Relaxed point defects in Y3Sc2Pt3 (P63/mcm)

Each is one defect in a periodic cell, named by the atoms that it adds and removes. Nearby atoms may have rearranged, and its site needn't be the most stable one. Unless it was free, the lattice is the bulk crystal's, which may come from another functional.

One interstitial H atom (HPt12Sc8Y12), relaxed in r2SCAN with the lattice free:
33
Lattice="4.1717 7.2256 0 4.1717 -7.2256 0 0 0 -11.657" pbc="T T T"
Y 3.152 -5.314 -10.206
Pt 1.714 -2.823 -10.199
Y 2.167 0.072 -10.206
Pt 5.043 0.072 -10.199
Pt 1.714 2.967 -10.199
Y 3.152 5.457 -10.206
Sc 4.214 -2.337 -8.746
H 0.043 0.072 -8.746
Sc 4.214 2.48 -8.746
Pt 2.543 -4.259 -7.294
Y 1.105 -1.768 -7.287
Pt 3.385 0.072 -7.294
Y 6.261 0.072 -7.287
Y 1.105 1.912 -7.287
Pt 2.543 4.402 -7.294
Sc 4.214 -2.337 -5.836
Sc 4.214 2.48 -5.836
Y 3.154 -5.317 -4.373
Pt 1.714 -2.823 -4.396
Y 2.164 0.072 -4.373
Pt 5.043 0.072 -4.396
Pt 1.714 2.966 -4.396
Y 3.154 5.46 -4.373
Sc 4.214 -2.337 -2.918
Sc 4.214 2.48 -2.918
Y 1.103 -1.765 -1.462
Y 6.265 0.072 -1.462
Y 1.103 1.909 -1.462
Pt 2.543 -4.259 -1.44
Pt 3.385 0.072 -1.44
Pt 2.543 4.402 -1.44
Sc 4.214 -2.337 0
Sc 4.214 2.48 0
